Relaxed structures from a DFT study of Sb on In's site in InAl7N8 (Cm)

They can include metastable forms and reference structures, such as a clean host or a free molecule. Learned potentials proposed many of the starting structures, and made any amorphous part.

A periodic cell (Al56In7N64Sb, charge -1, atomic moments summing to 0.5 μB), relaxed in r2SCAN:
128
Lattice="-10.1702 -6.3149 -0.003 10.1702 -6.3149 0.003 0.0301 -6.3149 10.9582" pbc="T T T"
N -2.974 -9.488 0.005
Al -0.048 -9.548 0.044
N 1.915 -9.484 0.035
N -7.451 -6.324 0.001
N -3.199 -6.31 0.039
In -0.044 -6.306 0.017
N 2.08 -6.317 0.011
Al 4.999 -6.315 0.047
N 6.927 -6.31 0.027
N 1.929 -3.156 0.035
N -2.973 -3.13 0.008
Al -0.032 -3.062 0.025
Al -5.364 -6.315 0.051
Al -2.573 -4.731 0.949
Al -2.586 -11.073 0.961
N -0.74 -11.02 1.031
Al 2.615 -11.045 0.956
N -0.678 -8.038 1.008
Al -7.537 -7.915 0.956
Al -2.577 -7.889 0.95
Al 2.512 -7.899 0.955
Al 7.575 -7.859 0.965
N 4.387 -7.778 1.025
N 4.39 -4.853 1.027
Al 2.516 -4.737 0.957
N -0.674 -4.569 1.004
N -0.736 -1.58 1.034
N -5.657 -7.878 1.08
N -5.669 -4.754 1.077
Al -0.027 -11.057 2.746
N 1.896 -11.044 2.749
N -8.273 -7.903 2.745
Al -0.029 -4.699 2.747
Al -0.023 -14.192 2.756
N -3.215 -11.073 2.779
Al 5.108 -11.054 2.792
Al -5.059 -7.891 2.793
N -3.156 -7.877 2.793
Al -0.031 -7.923 2.75
N 1.886 -7.916 2.767
Al 5.043 -7.875 2.766
N 6.954 -7.866 2.781
Al 5.046 -4.753 2.767
N -3.157 -4.748 2.79
N 1.887 -4.713 2.768
N -0.711 -9.49 3.523
N -5.789 -6.315 3.526
N 4.346 -6.314 3.53
N -0.715 -3.131 3.516
Al 2.489 -12.629 3.645
Al 2.576 -9.481 3.65
Al -2.512 -12.626 3.663
N -0.589 -12.626 3.69
Al -7.592 -9.466 3.65
N -5.671 -9.475 3.686
Al -2.597 -9.482 3.657
N 4.498 -9.469 3.685
Al 7.569 -9.458 3.657
Al -2.487 -6.312 3.667
N -0.572 -6.31 3.664
Al 2.461 -6.314 3.652
N -2.966 -12.627 5.495
Al -0.02 -12.627 5.525
N 1.931 -12.63 5.503
In 5.095 -12.63 5.49
N -8.057 -9.47 5.481
Al -5.104 -9.47 5.518
N -3.148 -9.469 5.512
In 0.005 -9.465 5.484
N 2.115 -9.476 5.48
Al 5.066 -9.473 5.516
N 7.022 -9.471 5.511
In 10.174 -9.471 5.479
N -2.962 -6.313 5.498
Al -0.02 -6.314 5.524
N 1.929 -6.314 5.503
In 5.093 -6.313 5.479
Al -2.529 -14.205 6.441
Al 2.538 -14.211 6.438
Al -7.621 -11.049 6.429
Al -2.529 -11.05 6.442
Al 2.538 -11.048 6.436
Al 7.632 -11.05 6.45
Al 2.555 -7.898 6.425
N -0.652 -14.094 6.5
N -0.653 -11.162 6.498
N -5.743 -10.931 6.481
N 4.415 -10.937 6.489
N -5.756 -8.006 6.49
N 4.433 -8.013 6.48
Al -2.533 -7.888 6.451
N -0.652 -7.777 6.512
N -0.658 -4.843 6.498
N -3.16 -14.238 8.24
N 1.899 -14.198 8.248
Al 5.047 -14.233 8.236
N -8.264 -11.084 8.232
Al -0.022 -11.069 8.248
N 1.899 -11.064 8.246
Al -5.069 -11.027 8.214
N -3.164 -11.018 8.241
Al 5.046 -11.024 8.233
N 6.949 -11.017 8.24
N -3.219 -7.919 8.241
N 1.921 -7.87 8.221
Al 5.104 -7.917 8.214
Al -0.021 -14.191 8.251
Al 10.153 -11.069 8.256
Al -0.005 -7.865 8.278
N -0.857 -6.297 8.949
N -5.577 -12.63 9.042
N -0.724 -12.63 9.01
N -5.807 -9.484 8.997
N 4.367 -9.459 8.997
Al -2.493 -15.792 9.136
N -0.578 -15.792 9.145
Al 2.475 -15.805 9.141
Al -7.494 -12.639 9.104
Al 2.568 -12.63 9.138
N 4.489 -12.628 9.143
Al 7.471 -12.622 9.133
Al -2.495 -9.463 9.135
N -0.586 -9.474 9.137
Al 2.481 -9.457 9.137
Al -2.632 -12.627 9.159
Sb 0.206 -6.365 10.771
In 5.125 -15.757 10.943
In 5.126 -9.507 10.94

A periodic cell (Al56In7N64Sb, charge +1, atomic moments summing to 0.7 μB), relaxed in r2SCAN:
128
Lattice="-10.1702 -6.3149 -0.003 10.1702 -6.3149 0.003 0.0301 -6.3149 10.9582" pbc="T T T"
N -2.949 -9.482 0.012
Al -0.013 -9.471 0.02
N 1.928 -9.484 0.038
Al -5.091 -6.315 0.047
N -3.14 -6.315 0.032
In 0.004 -6.315 0.006
N 2.119 -6.315 0.016
Al 5.039 -6.315 0.04
N 7.001 -6.315 0.023
Al -0.012 -3.158 0.019
N -2.948 -3.147 0.012
N 1.928 -3.147 0.038
N -7.988 -6.316 0.062
Al -2.577 -11.062 0.955
N -0.648 -11.026 0.986
Al 2.59 -11.023 0.994
N -0.65 -8.028 1.012
Al -7.58 -7.922 0.991
Al -2.531 -7.897 0.962
Al 2.549 -7.892 0.966
Al 7.596 -7.882 0.958
N -5.716 -7.788 1.023
N 4.428 -7.784 1.018
N -5.717 -4.842 1.023
N 4.427 -4.846 1.018
Al -2.53 -4.732 0.962
Al 2.549 -4.738 0.966
N -0.649 -4.6 1.012
N -0.645 -1.599 0.983
Al 0.009 -14.212 2.779
N -3.173 -11.073 2.76
Al 5.093 -11.066 2.772
Al 0.008 -11.046 2.78
N 1.912 -11.033 2.775
N -8.258 -7.912 2.772
Al -5.078 -7.878 2.769
N -3.168 -7.877 2.768
Al -0.003 -7.913 2.756
N 1.91 -7.912 2.771
Al 5.075 -7.875 2.762
N 6.998 -7.871 2.763
N -3.168 -4.752 2.767
Al 5.074 -4.755 2.762
Al -0.002 -4.716 2.756
N 1.91 -4.718 2.771
N -0.708 -9.486 3.5
N -5.785 -6.315 3.525
N 4.379 -6.315 3.529
N -0.708 -3.142 3.499
Al -2.495 -12.629 3.66
N -0.569 -12.629 3.668
Al 2.503 -12.63 3.667
Al -7.57 -9.479 3.664
N -5.651 -9.475 3.669
Al -2.598 -9.474 3.652
Al 2.6 -9.465 3.666
N 4.519 -9.469 3.672
Al 7.572 -9.47 3.654
Al -2.488 -6.315 3.654
N -0.568 -6.314 3.658
Al 2.49 -6.315 3.661
In -5.063 -12.63 5.482
N -2.95 -12.63 5.486
Al -0.006 -12.63 5.527
N 1.943 -12.63 5.511
In 5.104 -12.63 5.489
N -8.043 -9.476 5.489
Al -5.093 -9.475 5.52
N -3.139 -9.477 5.503
In 0.018 -9.476 5.466
N 2.128 -9.469 5.492
Al 5.078 -9.469 5.523
N 7.031 -9.468 5.505
N -2.954 -6.315 5.484
Al -0.009 -6.314 5.509
N 1.941 -6.315 5.512
In 0.017 -3.154 5.466
Al -2.522 -14.206 6.437
Al 2.558 -14.213 6.439
Al -7.608 -11.052 6.436
Al -2.522 -11.053 6.437
Al 7.638 -11.051 6.432
Al 2.558 -11.047 6.439
Al -2.532 -7.894 6.429
Al 2.562 -7.893 6.439
N -0.643 -14.098 6.496
N -0.643 -11.161 6.496
N -5.731 -10.94 6.501
N 4.434 -10.935 6.494
N -5.736 -8.01 6.492
N 4.439 -8.005 6.504
N -0.649 -7.782 6.485
N -0.65 -4.848 6.486
N -3.159 -14.226 8.247
Al 0.008 -14.188 8.237
Al 5.074 -14.235 8.235
Al 0.008 -11.072 8.237
Al 10.171 -11.053 8.218
Al -5.072 -11.034 8.239
N -3.159 -11.034 8.247
Al 5.074 -11.025 8.234
N 6.987 -11.021 8.239
N -3.183 -7.924 8.236
Al 0.001 -7.892 8.214
Al 5.098 -7.911 8.242
N 1.922 -14.196 8.252
N -8.257 -11.081 8.255
N 1.922 -11.064 8.251
N 1.913 -7.864 8.257
N -0.689 -12.63 9.008
N -5.783 -9.48 9.009
N 4.387 -9.465 9.011
N -0.783 -6.316 8.965
Al -2.483 -15.786 9.131
N -0.558 -15.795 9.143
Al 2.503 -15.791 9.138
Al -7.538 -12.63 9.13
Al -2.578 -12.63 9.135
Al 2.602 -12.63 9.139
N 4.526 -12.63 9.145
Al 7.498 -12.63 9.113
Al -2.483 -9.473 9.131
N -0.558 -9.465 9.142
Al 2.503 -9.469 9.138
N -5.634 -12.63 9.155
Sb 0.08 -6.311 10.876
In -5.037 -15.793 10.953
In -5.036 -9.467 10.953

A periodic cell (Al28In3N32Sb, charge +2), relaxed in HSE06:
64
Lattice="-5.0701 6.3149 5.4776 5.0701 6.3149 -5.4776 -5.1002 6.3149 -5.4806" pbc="T T T"
Al -0.013 11.046 -8.165
N -0.728 9.489 -7.454
Al -2.618 9.48 -7.312
Al -2.524 12.63 -7.302
N -0.596 12.63 -7.297
Al -2.618 15.779 -7.312
N -3.119 6.316 -5.467
N 1.932 6.315 -5.45
Al -5.099 9.51 -5.473
N -3.166 9.472 -5.454
In -0.009 9.481 -5.49
N 2.108 9.465 -5.464
In -5.092 12.63 -5.481
N -2.985 12.629 -5.475
Al -5.098 15.751 -5.473
N -3.166 15.786 -5.454
Al -0.028 6.314 -5.446
Al -0.027 12.629 -5.433
N -0.682 7.779 -4.488
N -5.715 7.914 -4.527
Al -2.544 7.934 -4.502
Al 2.49 7.894 -4.523
N -5.75 10.927 -4.466
Al -2.549 11.063 -4.523
Al -2.55 14.196 -4.524
N -5.749 14.333 -4.466
N -5.717 17.344 -4.525
N -0.667 11.167 -4.449
N -3.186 4.718 -2.714
Al -0.023 4.764 -2.732
N 1.901 4.754 -2.724
Al -5.084 7.899 -2.689
N -3.186 7.913 -2.715
Al -0.023 7.865 -2.732
N 1.902 7.875 -2.725
Al -5.101 11.029 -2.723
N -3.177 11.041 -2.708
Al 0.005 11.027 -2.735
Al -5.101 14.231 -2.724
N -3.177 14.218 -2.708
N -0.713 6.315 -1.955
N -5.798 9.455 -1.977
Al -7.582 12.63 -1.869
Al -2.502 3.153 -1.82
N -0.578 3.159 -1.817
Al -2.597 6.315 -1.819
Al -2.502 9.477 -1.82
N -0.578 9.47 -1.817
N -5.679 12.63 -1.805
Al -2.653 12.629 -1.823
N -0.669 12.631 -1.85
N -3.147 6.315 0.03
In -5.079 9.464 -0.013
N -2.963 9.48 0.013
Sb -0.004 12.625 0.001
Al -2.531 4.735 0.951
N -5.737 7.778 1.027
Al -2.53 7.895 0.951
Al -7.617 11.012 0.975
Al -2.581 11.05 0.955
N -5.754 11.165 0.99
Al -5.065 7.919 2.74
N -3.168 4.754 2.771
N -3.168 7.877 2.771

A periodic cell (Al28In3N32Sb, charge +1, net moment 1 μB), relaxed in HSE06:
64
Lattice="-5.0701 6.3149 5.4776 5.0701 6.3149 -5.4776 -5.1002 6.3149 -5.4806" pbc="T T T"
Al -0.022 11.051 -8.194
N -0.737 9.489 -7.464
Al -2.626 9.472 -7.312
Al -2.518 12.63 -7.301
N -0.593 12.63 -7.298
Al -2.626 15.787 -7.311
N 1.907 6.315 -5.46
Al -5.109 9.472 -5.466
N -3.166 9.464 -5.453
In 0.004 9.48 -5.511
N 2.115 9.463 -5.469
In -5.094 12.63 -5.483
N -2.987 12.629 -5.474
Al -5.108 15.788 -5.467
N -3.165 15.794 -5.453
N -2.91 6.312 -5.419
Al -0.049 6.314 -5.442
Al -0.03 12.629 -5.444
N -0.644 7.801 -4.473
N -5.738 7.903 -4.514
Al -2.511 7.924 -4.497
Al 2.499 7.882 -4.528
N -5.755 10.922 -4.482
Al -2.55 11.055 -4.529
N -0.666 11.155 -4.482
Al -2.55 14.203 -4.529
N -5.754 14.339 -4.482
N -5.732 17.364 -4.522
N -3.185 4.716 -2.712
Al -0.009 4.755 -2.724
N 1.909 4.756 -2.719
Al -5.093 7.896 -2.713
N -3.185 7.913 -2.712
Al -0.01 7.874 -2.724
N 1.907 7.874 -2.717
Al -5.112 11.022 -2.739
N -3.204 11.021 -2.725
Al -0.023 11.051 -2.747
Al -5.111 14.237 -2.74
N -3.203 14.238 -2.724
N -0.71 6.314 -1.96
N -5.807 9.457 -1.983
N -0.809 12.627 -1.993
Al -2.503 3.152 -1.826
N -0.58 3.152 -1.821
Al -2.598 6.314 -1.825
Al -2.503 9.477 -1.826
N -0.58 9.476 -1.822
Al -7.571 12.629 -1.837
N -5.661 12.63 -1.827
Al -2.696 12.629 -1.849
N -3.148 6.315 0.025
In -5.064 9.464 -0.031
N -2.953 9.482 0.008
Al -2.535 4.734 0.95
Al -2.534 7.896 0.95
Al -2.568 11.064 0.948
N -5.736 7.789 0.998
Al -7.58 11.018 0.981
N -5.713 11.142 1.005
Al -5.092 7.891 2.733
N -3.177 4.761 2.768
N -3.176 7.868 2.767
Sb -5.011 6.323 5.379

A periodic cell (Al28In3N32Sb), relaxed in HSE06:
64
Lattice="-5.0701 6.3149 5.4776 5.0701 6.3149 -5.4776 -5.1002 6.3149 -5.4806" pbc="T T T"
Al -0.038 11.051 -8.214
N -0.727 9.482 -7.46
Al -2.618 9.459 -7.301
Al -2.509 12.63 -7.285
N -0.586 12.63 -7.288
Al -2.618 15.8 -7.301
In 0.016 9.514 -5.509
N 2.114 9.479 -5.478
In -5.093 12.63 -5.47
N -2.986 12.63 -5.459
Al -0.29 6.315 -5.433
N 1.823 6.315 -5.449
Al -5.12 9.442 -5.446
N -3.162 9.449 -5.444
Al -0.021 12.629 -5.435
Al -5.12 15.817 -5.446
N -3.162 15.81 -5.444
N -5.825 7.912 -4.508
Al -2.443 7.898 -4.518
Al 2.432 7.868 -4.532
N -5.746 10.911 -4.488
Al -2.544 11.048 -4.522
N -0.664 11.177 -4.457
Al -2.543 14.212 -4.522
N -5.746 14.348 -4.488
N -5.826 17.347 -4.507
N -0.567 7.891 -4.404
Al -5.078 11.016 -2.755
Al -5.078 14.243 -2.755
N -3.188 4.726 -2.735
Al 0.018 4.738 -2.681
N 1.921 4.752 -2.681
Al -5.108 7.894 -2.737
N -3.187 7.903 -2.735
Al 0.018 7.892 -2.681
N 1.921 7.877 -2.681
N -3.176 11.01 -2.723
Al -0.028 11.072 -2.714
N -3.177 14.249 -2.723
N -5.797 9.462 -1.983
N -0.707 6.315 -1.95
Al -7.5 12.63 -1.85
N -5.581 12.63 -1.938
N -0.815 12.63 -1.892
N -0.573 3.138 -1.795
Al -2.494 3.164 -1.83
Al -2.599 6.315 -1.837
Al -2.495 9.466 -1.83
N -0.573 9.491 -1.794
Al -2.726 12.63 -1.804
N -3.138 6.315 0.024
In -5.054 9.431 -0.031
N -2.957 9.465 0
Sb -10.105 12.629 -0.039
N -7.418 12.63 -0.007
Al -2.638 11.076 0.946
Al -2.526 4.731 0.954
N -5.734 7.768 1.02
Al -2.526 7.899 0.954
Al -7.513 11.046 0.96
N -5.637 11.054 1.074
N -3.175 4.767 2.767
Al -5.098 7.872 2.763
N -3.175 7.863 2.767

A periodic cell (Al28In3N32Sb, charge -1, net moment 1 μB), relaxed in HSE06:
64
Lattice="-5.0701 6.3149 5.4776 5.0701 6.3149 -5.4776 -5.1002 6.3149 -5.4806" pbc="T T T"
Al -0.051 11.068 -8.203
N -0.729 9.489 -7.445
Al -2.618 9.465 -7.292
Al -2.511 12.635 -7.274
N -0.589 12.637 -7.258
Al -2.61 15.798 -7.304
In 0.01 9.514 -5.49
N 2.104 9.479 -5.487
In -5.09 12.646 -5.462
Al -5.1 15.902 -5.457
Al -0.289 6.319 -5.428
N 1.798 6.323 -5.447
Al -5.122 9.386 -5.433
N -3.15 9.463 -5.438
N -2.982 12.629 -5.446
N -3.131 15.789 -5.441
N -5.855 7.923 -4.466
Al -2.472 7.891 -4.529
Al 2.454 7.867 -4.525
N -5.731 10.91 -4.506
Al -2.533 11.05 -4.509
Al -2.531 14.209 -4.515
N -5.732 14.385 -4.505
N -5.847 17.375 -4.451
N -0.587 7.89 -4.397
N -0.652 11.178 -4.435
Al -5.125 7.889 -2.751
Al -5.084 11.015 -2.765
Al -5.087 14.263 -2.765
N -3.192 4.733 -2.739
Al 0.01 4.74 -2.667
N 1.908 4.759 -2.664
N -3.196 7.905 -2.733
Al 0.003 7.896 -2.676
N 1.903 7.875 -2.669
N -3.187 11.013 -2.72
Al -0.014 11.087 -2.665
N -3.192 14.262 -2.728
N -5.792 9.469 -1.973
N -5.582 12.638 -1.955
N -0.858 12.658 -1.952
N -0.713 6.317 -1.941
Al -7.498 12.621 -1.865
N -0.583 3.146 -1.792
Al -2.501 3.166 -1.832
Al -2.604 6.321 -1.839
Al -2.501 9.469 -1.829
N -0.593 9.483 -1.8
Al -2.737 12.642 -1.802
Sb -9.996 12.554 -0.151
N -3.128 6.323 0.025
In -5.052 9.441 -0.026
N -2.957 9.483 0.004
N -7.394 12.621 -0.017
Al -5.084 6.316 0.062
Al -2.509 4.724 0.938
Al -2.511 7.918 0.949
Al -7.516 11.037 0.949
N -5.721 7.778 1.025
Al -2.629 11.1 0.959
N -5.639 11.058 1.087
N -3.148 4.757 2.737
Al -5.101 7.879 2.78
N -3.167 7.869 2.76

A periodic cell (Al28In3N32Sb, charge -2), relaxed in HSE06:
64
Lattice="-5.0701 6.3149 5.4776 5.0701 6.3149 -5.4776 -5.1002 6.3149 -5.4806" pbc="T T T"
Al -0.085 11.04 -8.243
N -0.716 9.455 -7.414
Al -2.603 9.476 -7.318
Al -2.522 12.628 -7.278
Al -2.632 15.802 -7.29
N -0.601 12.621 -7.246
Sb -4.837 6.547 -5.661
Al -5.086 9.313 -5.492
In 0.011 9.51 -5.484
N 2.099 9.457 -5.474
In -5.09 12.585 -5.471
Al -0.296 6.318 -5.439
N 1.776 6.3 -5.446
N -3.104 9.511 -5.445
N -2.983 12.647 -5.447
N -3.166 15.809 -5.441
Al -5.156 15.88 -5.41
Al 2.43 7.836 -4.517
Al -2.445 7.939 -4.545
N -5.736 10.85 -4.519
Al -2.528 11.072 -4.516
Al -2.54 14.223 -4.502
N -5.73 14.309 -4.522
N -5.882 7.91 -4.421
N -0.575 7.887 -4.378
N -0.65 11.177 -4.442
N -5.95 17.161 -4.375
N -3.207 7.902 -2.756
Al -5.093 10.986 -2.78
Al -5.093 14.244 -2.775
N -3.218 4.736 -2.736
Al -0.032 4.748 -2.688
N 1.861 4.769 -2.656
Al -5.141 7.871 -2.725
Al -0.005 7.897 -2.655
N 1.889 7.879 -2.658
N -3.201 11.003 -2.736
Al -0.045 11.074 -2.681
N -3.197 14.247 -2.716
N -5.816 9.457 -1.964
N -5.581 12.612 -1.977
N -0.863 12.591 -1.956
N -0.736 6.325 -1.941
Al -7.487 12.667 -1.902
Al -2.521 3.172 -1.836
N -0.628 3.18 -1.819
Al -2.625 6.313 -1.847
Al -2.518 9.468 -1.841
N -0.598 9.487 -1.788
Al -2.728 12.614 -1.792
N -7.384 12.677 -0.055
N -3.136 6.305 0.019
In -5.099 9.439 0.001
N -3.016 9.453 -0.042
Al -5.091 6.324 0.074
Al -2.513 4.705 0.941
Al -2.507 7.92 0.913
Al -7.608 11.096 0.926
Al -2.622 11.052 0.957
N -5.729 7.772 1.065
N -5.703 11.077 1.071
N -3.128 7.897 2.698
N -3.174 4.772 2.76
Al -5.072 7.863 2.865

A periodic cell (Al28In3N32Sb, charge -4), relaxed in HSE06:
64
Lattice="-5.0701 6.3149 5.4776 5.0701 6.3149 -5.4776 -5.1002 6.3149 -5.4806" pbc="T T T"
Al -0.043 11.096 -8.28
N -0.731 9.492 -7.449
Al -2.613 9.477 -7.312
Al -2.521 12.63 -7.271
Al -2.614 15.783 -7.312
N -0.601 12.629 -7.246
Sb -4.541 6.319 -5.452
N 1.73 6.315 -5.456
In -0.043 9.494 -5.493
N 2.04 9.462 -5.495
Al -0.285 6.315 -5.438
Al -5.106 9.28 -5.443
N -3.11 9.503 -5.444
In -5.081 12.629 -5.449
N -2.973 12.63 -5.434
Al -0.018 12.63 -5.402
N -3.112 15.759 -5.444
Al -5.108 15.977 -5.442
N -5.737 10.876 -4.554
N -5.736 14.381 -4.554
Al -2.54 7.857 -4.543
Al 2.413 7.859 -4.523
Al -2.509 11.06 -4.488
Al -2.51 14.201 -4.488
N -0.62 7.879 -4.367
N -5.981 8.028 -4.393
N -0.633 11.165 -4.438
N -5.981 17.226 -4.39
Al -5.113 7.848 -2.803
Al -5.113 10.982 -2.803
Al -5.113 14.277 -2.803
N -3.167 4.706 -2.68
Al -0.034 4.723 -2.651
N -3.167 7.925 -2.679
Al -0.034 7.907 -2.651
N -3.234 10.979 -2.736
N -3.234 14.281 -2.736
N 1.853 4.771 -2.644
N 1.853 7.859 -2.644
Al -0.031 11.15 -2.603
N -5.574 12.629 -2.056
N -0.984 12.63 -2.107
N -5.802 9.451 -1.973
N -0.727 6.315 -1.92
Al -7.517 12.63 -1.927
Al -2.51 3.142 -1.815
N -0.599 3.125 -1.786
Al -2.614 6.315 -1.828
Al -2.51 9.488 -1.815
N -0.598 9.505 -1.785
Al -2.75 12.63 -1.825
N -7.254 12.629 -0.124
N -3.13 6.315 0.031
In -5.112 9.451 -0.017
N -3.029 9.483 -0.017
Al -2.516 4.684 0.915
Al -2.515 7.946 0.915
Al -7.61 11.088 0.935
N -5.703 7.781 1.039
Al -2.656 11.085 0.955
N -5.69 11.065 1.111
N -3.145 4.733 2.705
N -3.145 7.898 2.705
Al -5.1 7.796 2.874

A periodic cell (Al28In3N32Sb, charge -3, net moment 1 μB), relaxed in HSE06:
64
Lattice="-5.0701 6.3149 5.4776 5.0701 6.3149 -5.4776 -5.1002 6.3149 -5.4806" pbc="T T T"
Al -0.07 11.064 -8.261
N -0.716 9.472 -7.427
Al -2.601 9.481 -7.319
Al -2.524 12.632 -7.275
Al -2.626 15.794 -7.304
N -0.603 12.624 -7.244
Sb -4.676 6.471 -5.57
Al -5.084 9.282 -5.469
In -0.021 9.511 -5.479
N 2.066 9.462 -5.489
In -5.086 12.596 -5.463
Al -0.294 6.313 -5.44
N 1.745 6.304 -5.449
N -3.094 9.524 -5.45
N -2.978 12.647 -5.44
N -3.146 15.793 -5.444
Al -5.141 15.917 -5.425
Al -2.501 7.9 -4.558
Al 2.411 7.846 -4.523
N -5.732 10.851 -4.536
Al -2.517 11.073 -4.503
Al -2.529 14.22 -4.496
N -5.728 14.335 -4.54
N -0.602 7.884 -4.374
N -5.942 7.951 -4.421
N -0.642 11.183 -4.423
N -5.968 17.173 -4.378
Al -5.135 7.857 -2.77
Al -5.102 10.984 -2.79
Al -5.103 14.256 -2.787
N -3.199 4.727 -2.721
Al -0.032 4.733 -2.671
N 1.858 4.773 -2.651
N -3.193 7.914 -2.724
Al -0.024 7.901 -2.655
N 1.867 7.87 -2.651
N -3.213 10.999 -2.735
N -3.212 14.261 -2.725
Al -0.035 11.117 -2.632
N -5.81 9.448 -1.971
N -5.579 12.618 -2.017
N -0.905 12.618 -1.963
N -0.735 6.317 -1.933
Al -7.508 12.649 -1.915
Al -2.516 3.162 -1.83
N -0.613 3.153 -1.799
Al -2.623 6.317 -1.842
Al -2.516 9.477 -1.835
N -0.6 9.496 -1.787
Al -2.735 12.624 -1.798
N -7.305 12.646 -0.088
N -3.133 6.309 0.022
In -5.106 9.436 -0.007
N -3.023 9.465 -0.037
Al -5.089 6.323 0.078
Al -2.51 4.692 0.925
Al -2.505 7.933 0.909
Al -7.608 11.097 0.924
Al -2.638 11.064 0.955
N -5.72 7.771 1.066
N -5.695 11.063 1.091
N -3.158 4.749 2.725
N -3.129 7.905 2.692
Al -5.076 7.829 2.884

A periodic cell (Al28In3N32Sb, charge -2, net moment 2 μB), relaxed in HSE06:
64
Lattice="-5.0701 6.3149 5.4776 5.0701 6.3149 -5.4776 -5.1002 6.3149 -5.4806" pbc="T T T"
Al -0.052 11.08 -8.256
N -0.733 9.492 -7.458
Al -2.621 9.467 -7.308
Al -2.523 12.63 -7.279
N -0.604 12.63 -7.26
Al -2.621 15.792 -7.308
Sb -4.791 6.315 -5.47
N 1.762 6.315 -5.453
In -0.019 9.515 -5.5
N 2.071 9.474 -5.489
In -5.097 12.63 -5.464
Al -0.295 6.315 -5.443
Al -5.125 9.363 -5.448
N -3.144 9.474 -5.444
N -2.989 12.63 -5.446
Al -0.028 12.63 -5.414
N -3.144 15.786 -5.444
Al -5.125 15.897 -5.448
Al -2.492 7.877 -4.535
Al 2.418 7.861 -4.532
N -5.913 7.962 -4.461
N -5.745 10.893 -4.52
Al -2.536 11.052 -4.506
Al -2.536 14.208 -4.506
N -5.744 14.366 -4.52
N -5.912 17.298 -4.461
N -0.596 7.89 -4.392
N -0.658 11.177 -4.433
Al -5.122 7.864 -2.778
Al -5.098 11.001 -2.776
Al -5.099 14.258 -2.776
N -3.186 4.717 -2.719
Al -0.014 4.73 -2.672
N 1.882 4.761 -2.666
N -3.186 7.912 -2.718
Al -0.014 7.899 -2.672
N 1.882 7.869 -2.665
N -3.205 11.002 -2.727
N -3.205 14.258 -2.727
Al -0.034 11.11 -2.647
N -5.803 9.452 -1.98
N -5.587 12.63 -1.994
N -0.724 6.315 -1.94
Al -7.517 12.629 -1.885
N -0.875 12.63 -1.936
N -0.595 3.14 -1.793
Al -2.509 3.157 -1.827
Al -2.615 6.315 -1.839
Al -2.509 9.473 -1.827
N -0.595 9.49 -1.793
Al -2.723 12.63 -1.801
N -7.33 12.629 -0.059
N -3.142 6.315 0.023
In -5.089 9.43 -0.023
N -2.999 9.47 -0.011
Al -2.525 4.71 0.933
Al -2.525 7.92 0.934
Al -7.562 11.067 0.943
Al -2.651 11.084 0.945
N -5.728 7.768 1.045
N -5.666 11.054 1.086
N -3.163 4.75 2.733
N -3.163 7.88 2.734
Al -5.104 7.835 2.831

A periodic cell (Al28In3N32Sb, charge +2), relaxed in DD-RSH-CAM:
64
Lattice="-5.0701 6.3149 5.4776 5.0701 6.3149 -5.4776 -5.1002 6.3149 -5.4806" pbc="T T T"
Al -0.013 11.045 -8.166
N -0.728 9.49 -7.456
Al -2.616 9.481 -7.313
Al -2.524 12.629 -7.302
N -0.596 12.63 -7.297
Al -2.616 15.779 -7.313
N -3.122 6.317 -5.467
N 1.931 6.315 -5.45
Al -5.098 9.51 -5.472
N -3.164 9.473 -5.454
In -0.011 9.481 -5.489
N 2.108 9.463 -5.463
In -5.094 12.63 -5.481
N -2.984 12.629 -5.475
Al -5.098 15.752 -5.472
N -3.164 15.786 -5.454
Al -0.031 6.314 -5.445
Al -0.027 12.629 -5.43
N -0.684 7.777 -4.487
N -5.713 7.912 -4.528
Al -2.544 7.933 -4.502
Al 2.491 7.894 -4.524
N -5.75 10.924 -4.465
Al -2.547 11.065 -4.523
Al -2.548 14.193 -4.523
N -5.749 14.336 -4.466
N -5.716 17.346 -4.525
N -0.667 11.169 -4.447
N -3.186 4.718 -2.714
Al -0.024 4.766 -2.733
N 1.901 4.754 -2.726
Al -5.084 7.899 -2.689
N -3.186 7.913 -2.715
Al -0.023 7.863 -2.733
N 1.902 7.876 -2.726
Al -5.102 11.027 -2.725
N -3.177 11.042 -2.708
Al 0.005 11.027 -2.735
Al -5.102 14.233 -2.725
N -3.177 14.217 -2.708
N -0.713 6.315 -1.957
N -5.798 9.454 -1.98
Al -7.584 12.63 -1.87
Al -2.502 3.152 -1.819
N -0.579 3.159 -1.818
Al -2.596 6.315 -1.82
Al -2.501 9.478 -1.819
N -0.578 9.47 -1.818
N -5.682 12.63 -1.806
Al -2.652 12.629 -1.822
N -0.666 12.631 -1.847
N -3.145 6.315 0.03
In -5.082 9.464 -0.012
N -2.963 9.481 0.014
Sb -0.004 12.625 0.002
Al -2.529 4.732 0.95
N -5.737 7.776 1.029
Al -2.528 7.898 0.951
Al -7.617 11.013 0.975
Al -2.58 11.05 0.954
N -5.757 11.167 0.991
Al -5.065 7.919 2.74
N -3.168 4.753 2.77
N -3.168 7.877 2.77
